Relaxed structures: amorphous La47Ti30Hf15Lu8 oxide

A learned potential made each cell by melting and quenching, and DFT then relaxed it at 0 K.

A cell of the glass, with its volume free (Hf5La17Lu3O62Ti11), relaxed in r2SCAN+rVV10:
98
Lattice="11.1737 0 0 0 11.1737 0 0 0 11.1737" pbc="T T T"
O 4.187 9.133 0.068
La 0.336 0.125 0.224
O 9.148 0.767 0.153
Ti 5.176 10.67 0.248
Hf 0.129 3.96 0.34
Ti 10.228 7.739 0.307
Ti 2.497 8.145 0.331
Ti 3.75 3.85 0.755
O 4.797 5.296 0.782
O 7.263 2.71 1.036
O 10.708 5.809 1.102
O 1.993 4.324 1.192
O 0.782 8.15 1.213
La 8.382 4.898 1.614
Lu 8.522 10.349 1.551
O 5.149 0.243 1.832
O 7.161 7.003 1.933
O 3.15 7.401 1.901
O 1.764 10.842 1.945
O 10.301 3.248 1.952
O 9.39 8.4 2.087
O 4.135 2.744 2.166
La 1.328 6.079 2.674
Lu 3.3 0.799 2.763
O 10.098 11.155 2.814
La 5.081 6.358 2.893
La 6.451 1.902 3.184
O 7.361 10.874 3.279
O 6.507 4.346 3.442
La 0.39 9.466 3.442
Ti 8.268 7.575 3.467
O 9.124 5.999 3.779
La 10.844 2.356 3.991
O 2.075 1.765 4.264
O 3.349 5.785 4.381
O 6.753 7.326 4.45
O 4.361 0.403 4.621
O 0.728 4.47 4.593
O 8.58 1.904 4.654
O 0.602 7.203 4.651
O 9.278 8.728 4.745
O 2.227 9.695 4.827
Lu 8.838 10.932 4.802
O 11.13 0.206 5.383
La 2.898 3.76 5.421
La 7.087 5.141 5.53
Hf 10.525 5.701 5.48
O 9.409 4.026 5.723
Hf 2.345 0.307 5.772
La 2.683 7.608 5.85
O 7.224 9.576 6.132
Hf 5.59 10.911 6.148
O 6.574 1.486 6.287
O 8.761 6.571 6.452
O 4.513 9.077 6.488
Ti 8.697 8.389 6.564
Hf 8.52 2.414 6.728
O 1.424 1.928 6.772
O 5.513 6.467 6.835
O 9.061 0.379 6.955
O 3.87 0.549 7.143
Ti 10.969 0.692 7.278
O 4.142 3.544 7.319
O 11.052 5.942 7.381
Ti 5.897 8.131 7.393
O 7.426 3.886 7.55
O 10.055 9.029 7.516
O 1.421 10.583 7.486
O 2.416 5.516 7.632
O 10.32 2.382 7.768
O 1.709 8.116 7.932
O 5.959 10.619 8.197
O 7.619 8.131 8.275
La 5.401 1.987 8.503
La 1.761 3.065 8.704
Ti 1.139 6.363 8.714
Ti 0.403 9.253 8.725
La 8.865 5.528 8.84
La 3.557 9.927 8.759
La 4.525 5.459 8.881
O 4.967 7.92 8.926
O 10.758 11.038 9.007
La 8.294 10.52 9.061
O 7.626 1.695 9.265
O 0.576 4.847 9.692
O 6.683 5.625 9.681
O 11.038 7.571 9.654
O 3.806 3.413 10.128
O 4.368 0.542 10.204
O 1.611 9.605 10.206
O 2.559 6.857 10.26
O 9.314 3.836 10.637
O 0.887 2.254 10.698
Ti 8.341 2.272 10.836
La 6.539 7.551 10.817
O 8.751 6.757 10.918
O 9.744 9.438 10.94
O 6.901 10.023 11.14

A cell of the glass, with its volume free (Hf6La17Lu3O64Ti11), relaxed in r2SCAN+rVV10:
101
Lattice="11.2266 0 0 0 11.2266 0 0 0 11.2266" pbc="T T T"
La 0.035 0.105 0.34
La 8.986 3.946 0.291
O 2.549 4.644 0.355
O 4.276 2.759 0.707
O 3.63 7.294 0.657
O 7.055 2.447 1.005
O 6.389 7.517 1.004
O 1.573 2.084 1.365
O 9.574 6.211 1.377
O 1.019 6.833 1.408
O 10.258 9.316 1.426
Ti 5.826 3.772 1.52
O 7.117 5.085 1.468
O 1.754 9.832 1.521
O 4.387 9.874 1.589
O 7.565 9.863 1.59
Ti 2.712 6.11 1.719
O 10.456 3.745 2.129
La 6.157 0.5 2.184
Ti 11.113 5.499 2.204
Hf 4.792 8.069 2.191
O 9.94 0.642 2.307
Hf 3.063 3.275 2.275
O 4.33 5.003 2.363
Ti 9.065 10.289 2.553
Lu 2.842 0.022 2.737
O 1.657 4.669 2.796
O 5.169 2.682 3.092
La 8.155 6.944 3.141
O 3.171 7.302 3.204
La 0.71 8.561 3.189
O 10.796 6.36 3.709
O 5.946 7.913 3.836
O 2.717 2.022 3.85
La 11.122 2.463 3.899
O 9.52 8.967 3.884
O 7.655 10.954 3.894
O 4.648 11.145 3.998
O 1.616 10.565 4.185
O 7.293 5.198 4.355
O 8.726 2.782 4.471
La 4.818 5.692 4.895
O 10.193 0.137 5.033
Hf 4.591 1.779 4.978
Hf 8.366 1.082 5.25
Ti 8.74 4.756 5.459
La 6.055 9.66 5.507
O 10.543 4.21 5.551
O 2.728 5.286 5.727
O 0.299 8.513 5.667
Ti 10.013 9.582 5.652
O 6.362 1.107 5.806
O 9.066 6.543 5.778
O 4.942 3.526 5.968
La 0.591 6.203 6.086
Lu 1.426 0.152 6.179
O 3.434 1.19 6.502
O 8.338 9.461 6.494
O 0.757 2.126 6.592
O 5.595 7.054 6.75
O 8.814 1.549 7.152
La 2.76 3.516 7.222
O 8.234 4.486 7.199
O 10.887 10.314 7.241
O 5.007 9.547 7.505
La 6.625 2.757 7.65
O 2.255 10.297 7.779
La 10.423 3.146 7.942
La 7.957 6.952 7.859
O 2.404 7.504 7.937
O 0.85 4.778 7.952
Hf 4.397 7.784 8.239
Hf 0.863 8.995 8.387
O 10.896 7.284 8.492
La 8.98 10.757 8.547
La 4.029 0.168 8.844
O 6.68 0.575 8.796
O 4.614 2.66 8.96
O 3.569 5.238 9.088
Lu 1.592 6.026 9.536
O 5.924 7.107 9.498
O 8.312 8.667 9.457
O 2.147 2.917 9.722
O 7.911 2.881 9.653
O 10.861 9.901 9.796
O 4.206 9.114 9.925
Ti 3.91 3.799 10.226
O 8.195 5.91 10.194
O 1.513 8.209 10.308
Ti 7.15 1.359 10.453
O 10.819 2.261 10.456
O 2.379 10.912 10.535
La 6.505 9.418 10.706
O 8.523 0.292 10.776
O 0.049 4.87 10.783
La 10.14 7.74 10.818
O 5.534 4.596 10.897
Ti 6.566 6.121 10.955
O 5.683 0.352 11.129
Ti 1.005 3.256 11.075
Ti 2.762 9.292 11.172

A cell of the glass, with its volume free (Hf5La17Lu3O62Ti11), relaxed in r2SCAN+rVV10:
98
Lattice="11.0863 0 0 0 11.0863 0 0 0 11.0863" pbc="T T T"
La 6.837 5.534 0.125
O 1.594 0.436 0.247
O 5.025 7.235 0.271
Ti 5.732 9.064 0.372
O 6.991 10.552 0.679
La 2.988 5.158 0.911
O 7.495 7.895 0.946
O 8.987 5.612 1.058
O 7.69 3.337 1.204
O 0.525 4.199 1.402
Ti 9.561 3.912 1.535
O 10.202 8.59 1.526
O 2.703 2.809 1.627
O 5.166 5.057 1.828
La 3.368 0.348 1.898
La 10.81 10.991 1.919
O 2.312 7.012 2.039
O 5.086 9.341 2.082
O 1.799 9.6 2.141
O 10.453 2.205 2.313
Hf 8.752 7.231 2.369
Ti 1.136 2.885 2.731
Hf 0.733 7.94 2.904
O 10.464 6.442 3.032
La 4.702 7.228 2.974
O 5.921 1.604 3.239
O 1.498 1.075 3.261
La 6.572 3.905 3.338
La 6.757 10.587 3.254
O 7.105 6.473 3.364
O 9.084 4.111 3.489
O 9.037 0.115 3.885
O 8.504 8.546 3.971
O 11.023 9.566 3.959
O 4.121 10.872 4.158
O 0.78 3.653 4.32
O 4.22 3.571 4.456
O 3.373 6.18 4.729
La 9.74 2.185 4.795
Lu 10.613 5.366 4.844
O 0.95 7.139 4.8
O 5.71 8.623 4.75
Ti 9.489 9.8 5.146
La 1.743 10.655 5.134
Lu 4.95 1.704 5.233
Hf 7.264 7.338 5.323
O 5.864 5.548 5.491
O 7.234 2.571 5.727
O 6.317 0.054 5.813
Ti 4.077 4.749 5.768
O 3.093 8.778 5.772
Ti 4.75 9.897 5.795
O 8.866 6.184 5.875
Ti 2.375 7.141 5.958
O 0.653 1.297 6.1
O 8.108 9.006 6.284
O 3.711 0.367 6.485
O 9.07 0.473 6.516
O 10.756 9.436 6.459
O 10.334 3.769 6.686
O 2.361 4.359 6.668
Ti 7.522 1.166 7.01
O 4.914 3.369 7.073
Hf 1.138 2.86 7.177
La 7.107 4.649 7.26
O 3.549 6.311 7.333
O 1.008 6.738 7.34
O 6.811 7.3 7.439
O 5.094 9.382 7.567
La 9.85 7.391 7.854
Ti 7.103 9.293 7.96
O 6.832 0.151 8.428
O 8.1 2.557 8.364
La 10.801 10.783 8.427
O 2.689 2.254 8.484
Ti 2.027 5.663 8.463
O 8.8 9.432 8.633
O 11.046 2.007 8.67
La 3.926 0.156 8.794
Hf 9.776 3.705 8.831
O 1.916 10.121 8.779
Ti 4.38 3.411 8.913
O 0.631 4.48 8.869
O 8.753 5.418 8.894
La 4.811 7.346 8.929
O 5.659 4.92 9.192
O 6.674 8.678 9.702
O 3.073 4.367 9.816
O 2.451 6.827 9.8
O 10.755 8.481 9.805
O 5.132 2.138 9.891
La 7.641 1.476 10.638
La 1.239 2.556 10.601
La 1.736 8.898 10.748
O 4.211 9.767 10.66
O 9.567 0.078 10.838
O 9.776 3.165 10.762
Lu 8.849 9.152 10.792

A cell of the glass, with its volume free (Hf6La17Lu3O64Ti11), relaxed in r2SCAN+rVV10:
101
Lattice="11.3388 0 0 0 11.3388 0 0 0 11.3388" pbc="T T T"
O 0.791 4.741 0.1
O 6.852 0.09 0.165
O 7.012 6.968 0.227
O 3.425 1.752 0.283
O 9.866 6.719 0.306
O 1.142 7.469 0.442
La 4.299 10.701 0.367
O 0.278 10.883 0.619
Hf 5.051 6.415 0.71
O 10.282 1.982 1.024
La 7.535 9.262 1.244
Lu 8.28 5.719 1.527
La 8.089 1.719 1.612
Hf 1.892 5.801 1.676
La 10.819 8.584 1.943
Ti 11.299 0.776 2.026
Ti 3.313 2.053 2.027
O 5.294 9.173 1.994
O 3.561 6.905 2.051
O 2.716 3.924 2.191
O 9.056 10.697 2.326
O 1.54 1.51 2.426
O 6.087 5.795 2.395
O 3.895 0.209 2.595
O 5.297 2.499 2.561
O 0.067 6.26 2.599
O 8.645 7.598 2.645
O 8.333 3.846 2.922
O 0.196 10.598 3.262
O 6.37 0.045 3.547
O 10.174 1.463 3.453
Ti 4.954 10.008 3.565
Lu 6.374 4.168 3.777
O 2.076 5.909 3.95
Ti 5.121 1.389 4.067
La 4.506 6.861 4.133
O 3.32 2.075 4.283
O 3.311 9.244 4.265
Hf 2.55 3.964 4.366
Hf 9.726 10.969 4.362
Ti 0.243 6.479 4.476
O 10.977 8.141 4.497
O 4.445 4.59 4.62
La 1.915 0.085 4.742
O 5.812 8.851 4.739
La 9.8 3.222 4.834
La 8.313 7.357 5.072
O 6.16 2.329 5.223
O 0.812 3.295 5.152
O 10.137 5.568 5.209
O 8.448 9.69 5.217
O 6.846 5.564 5.335
O 4.484 11.229 5.318
O 8.864 1.061 5.628
O 11.03 10.753 5.898
Ti 3.975 9.314 6.138
La 6.839 11.047 6.117
O 2.755 4.379 6.401
O 0.932 6.652 6.385
O 3.872 7.424 6.432
O 1.419 1.145 6.818
O 2.437 9.937 6.862
La 5.171 3.772 7.026
La 0.168 8.829 7.095
Hf 1.398 3.054 7.318
O 9.411 7.427 7.284
O 5.333 9.53 7.335
O 10.574 3.308 7.353
Lu 10.644 5.589 7.532
Hf 2.591 6.114 7.501
La 10.096 0.882 7.632
O 7.755 0.158 8.197
O 3.367 2.578 8.187
O 4.235 5.397 8.443
O 1.307 4.89 8.533
La 2.532 0.29 8.71
La 5.308 7.627 8.688
O 2.723 7.676 8.842
O 0.025 10.476 8.846
O 6.5 3.162 8.885
O 7.03 5.952 8.965
O 11.331 7.383 9.188
O 1.012 2.151 9.265
O 4.956 11.303 9.494
O 9.985 5.232 9.551
La 8.706 7.535 9.583
Ti 6.741 11.032 9.648
O 6.942 9.227 9.787
O 9.621 0.824 10.047
Ti 6.867 4.43 10.04
La 3.113 3.835 10.218
La 10.551 3.109 10.389
Ti 10.563 10.704 10.495
Ti 11.271 6.243 10.617
Ti 2.615 8.001 10.608
O 2.475 9.811 10.588
O 4.482 8.13 10.908
O 5.336 4.646 11.072
O 9.518 9.335 11.064
O 3.106 5.974 11.187
O 8.132 3.914 11.335

A cell of the glass, with its volume free (Hf5La17Lu3O62Ti11), relaxed in r2SCAN+rVV10:
98
Lattice="11.2616 0 0 0 11.2616 0 0 0 11.2616" pbc="T T T"
O 6.748 10.434 0.017
O 4.29 1.262 0.103
O 4.025 6.562 0.169
La 8.551 8.634 0.348
O 11.059 8.96 0.325
O 2.011 10.93 0.631
Ti 5.116 10.977 0.685
Hf 11.187 11.023 0.728
La 2.327 5.156 0.923
O 9.174 10.994 0.97
La 6.021 2.905 1.102
Hf 2.493 1.907 1.243
O 10.214 6.734 1.38
O 1.988 7.991 1.511
O 3.906 3.529 1.591
O 0.425 1.414 1.65
O 4.406 9.707 1.741
Ti 0.32 8.086 1.99
O 6.111 0.712 2.071
La 5.155 7.548 2.112
O 7.625 7.525 2.251
O 8.545 2.233 2.564
O 1.619 3.392 2.612
O 7.311 4.575 2.616
O 0.336 9.9 2.599
Hf 8.824 5.835 2.713
Lu 2.519 10.234 2.717
Lu 8.072 0.071 2.899
O 3.299 0.957 2.928
Lu 10.784 2.684 3.073
O 3.415 6.065 3.053
O 10.385 4.742 3.24
O 9.171 9.395 3.491
O 0.675 7.462 3.792
Ti 7.495 2.957 3.897
O 5.626 3.027 4.022
O 3.346 8.705 3.985
O 6.562 9.826 3.995
La 3.367 3.836 4.078
O 9.982 0.608 4.195
Ti 2.449 7.066 4.248
Ti 7.69 8.353 4.216
Ti 10.683 10.225 4.296
O 6.071 7.15 4.362
La 5.05 0.675 4.505
O 8.842 6.603 4.504
O 7.398 1.242 4.767
O 1.323 11.025 4.762
O 0.167 2.708 5.158
O 8.527 3.73 5.168
O 1.976 5.45 5.21
O 3.054 2.011 5.65
La 10.822 5.329 5.612
Ti 1.388 1.423 5.656
La 7.073 5.582 5.918
O 10.681 9.52 5.921
La 5.197 8.653 6.038
O 3.117 7.508 6.084
O 7.657 8.351 6.06
La 9.231 1.633 6.38
O 4.109 10.624 6.375
La 1.715 9.311 6.573
O 4.29 5.115 6.832
O 0.646 7.128 6.978
O 8.895 5.802 7.248
O 0.665 1.097 7.317
Hf 2.34 5.997 7.298
O 6.633 3.636 7.433
O 1.035 4.507 7.619
La 9.46 8.169 7.719
O 9.577 11.12 7.897
Ti 5.001 4.035 8.093
O 5.661 7.89 8.284
O 9.455 2.66 8.429
O 6.318 11.215 8.549
La 4.018 0.541 8.588
O 3.82 2.82 8.579
O 2.058 10.533 8.58
Ti 0.011 10.958 8.558
O 0.056 9.174 8.81
O 3.22 6.982 8.902
La 0.515 3.03 9.205
La 8.214 4.453 9.219
O 8.257 9.347 9.435
O 5.649 5.112 9.53
Hf 6.235 9.424 9.464
Ti 4.94 6.77 9.834
La 8.307 0.718 9.882
O 9.243 6.825 9.92
O 10.974 0.593 10.127
O 4.372 9.943 10.212
La 2.123 8.75 10.353
O 7.33 2.683 10.518
O 1.034 6.432 10.526
O 10.277 4.374 10.644
O 6.231 7.744 10.845
Ti 10.586 6.112 10.855
O 1.882 3.135 11.02

A cell of the glass, with its volume free (Hf6La18Lu2O64Ti11), relaxed in r2SCAN+rVV10:
101
Lattice="11.2453 0 0 0 11.2453 0 0 0 11.2453" pbc="T T T"
O 1.024 5.286 0.109
O 11.218 2.323 0.37
O 7.199 5.991 0.426
La 4.879 6.542 0.448
La 1.582 8.292 0.429
Ti 3.772 3.144 0.61
O 8.901 8.888 0.643
O 2.861 1.502 0.837
Ti 11.167 4.133 0.806
O 3.696 9.869 0.89
O 10.864 10.578 0.911
O 5.697 0.53 0.998
O 7.393 2.713 1.24
Hf 8.073 4.549 1.338
La 6.701 9.616 1.341
O 9.912 5.484 1.51
O 3.871 4.525 1.705
Ti 3.998 0.263 1.77
O 2.907 7.003 1.865
O 10.978 7.94 1.95
Ti 9.948 9.465 2.131
O 0.649 3.759 2.45
O 5.723 7.723 2.431
La 11.072 1.37 2.511
O 8.547 10.728 2.727
O 4.429 1.92 2.882
Lu 2.28 5.108 3.066
La 6.884 1.486 3.151
Hf 10.079 6.515 3.215
O 2.684 11.056 3.165
O 8.026 5.264 3.296
O 5.356 10.579 3.271
La 3.671 8.603 3.375
O 9.201 2.64 3.565
O 8.955 8.142 3.643
O 11.084 10.331 3.613
O 0.734 6.419 3.8
Hf 3.198 1.447 4.41
O 1.077 1.295 4.568
O 2.638 3.392 4.684
La 6.831 7.13 4.657
Ti 8.674 3.886 4.756
O 10.045 5.2 4.817
O 3.159 6.093 4.891
Ti 1.24 10.566 4.95
O 1.795 8.799 4.964
O 6.898 3.437 5.119
La 9.202 10.117 5.172
O 4.9 8.29 5.322
O 7.642 0.596 5.351
Hf 1.472 6.901 5.619
La 5.63 10.421 5.609
O 4.752 1.669 5.758
O 3.016 11.108 5.841
La 4.497 4.142 5.852
O 7.442 9.02 6.208
O 10.667 7.596 6.311
O 0.052 10.64 6.303
La 0.641 2.827 6.385
O 8.189 5.959 6.361
O 9.379 3.241 6.489
O 0.639 5.21 6.591
Ti 10.043 5.944 6.615
O 5.716 5.995 6.604
Lu 7.263 2.085 6.93
O 1.954 7.442 7.539
Hf 4.043 0.778 7.683
O 6.195 0.363 7.8
O 2.307 1.726 7.762
O 3.299 4.842 7.821
La 4.191 7.416 7.777
Ti 7.043 5.772 7.892
O 5.102 2.74 8.095
O 4.261 9.818 8.083
La 0.473 9.245 8.26
O 7.479 4.098 8.352
O 9.936 5.556 8.461
La 7.208 9.567 8.648
O 0.157 3.194 8.711
O 8.457 1.778 8.761
Hf 9.427 3.488 8.907
O 7.462 7.214 8.881
La 1.261 5.471 9.003
Ti 4.394 4.072 9.142
O 5.317 5.645 9.247
O 9.459 9.12 9.259
O 10.84 0.031 9.472
O 4.1 0.547 9.736
O 0.292 7.529 9.916
O 2.026 10.055 9.926
La 1.457 1.342 10.004
Ti 3.927 9.866 10.022
O 3.474 7.789 10.129
La 6.597 1.607 10.326
O 2.871 3.686 10.279
O 5.711 9.209 10.416
La 9.288 6.926 10.468
Ti 9.697 10.436 10.576
O 7.995 11.005 10.605
O 9.322 4.138 10.834
O 5.259 3.461 10.876
